Relaxed crystal structures

HgS (P63mc), relaxed in r2SCAN:
{"group": "P6_3mc", "cell": {"a": 4.193, "c": 27.378}, "sites": [["Hg", "2a", 0, 0, 0], ["Hg", "2b", "1/3", "2/3", 0.125], ["Hg", "2b", "1/3", "2/3", 0.375], ["Hg", "2b", "1/3", "2/3", 0.75], ["S", "2a", 0, 0, 0.0938], ["S", "2b", "1/3", "2/3", 0.2188], ["S", "2b", "1/3", "2/3", 0.4689], ["S", "2b", "1/3", "2/3", 0.8439]]}

CdSe (P63mc), relaxed in r2SCAN:
{"group": "P6_3mc", "cell": {"a": 4.338, "c": 28.323}, "sites": [["Cd", "2a", 0, 0, 0], ["Cd", "2b", "1/3", "2/3", 0.125], ["Cd", "2b", "1/3", "2/3", 0.375], ["Cd", "2b", "1/3", "2/3", 0.7501], ["Se", "2a", 0, 0, 0.0938], ["Se", "2b", "1/3", "2/3", 0.2188], ["Se", "2b", "1/3", "2/3", 0.4688], ["Se", "2b", "1/3", "2/3", 0.8439]]}

ZnSe (P63mc), relaxed in r2SCAN:
{"group": "P6_3mc", "cell": {"a": 4.005, "c": 26.19}, "sites": [["Zn", "2a", 0, 0, 0], ["Zn", "2b", "1/3", "2/3", 0.1249], ["Zn", "2b", "1/3", "2/3", 0.3752], ["Zn", "2b", "1/3", "2/3", 0.75], ["Se", "2a", 0, 0, 0.0937], ["Se", "2b", "1/3", "2/3", 0.2185], ["Se", "2b", "1/3", "2/3", 0.4688], ["Se", "2b", "1/3", "2/3", 0.8438]]}

CdS (P63mc), relaxed in r2SCAN:
{"group": "P6_3mc", "cell": {"a": 4.158, "c": 27.128}, "sites": [["Cd", "2a", 0, 0, 0], ["Cd", "2b", "1/3", "2/3", 0.125], ["Cd", "2b", "1/3", "2/3", 0.375], ["Cd", "2b", "1/3", "2/3", 0.7501], ["S", "2a", 0, 0, 0.0939], ["S", "2b", "1/3", "2/3", 0.2189], ["S", "2b", "1/3", "2/3", 0.4688], ["S", "2b", "1/3", "2/3", 0.8439]]}
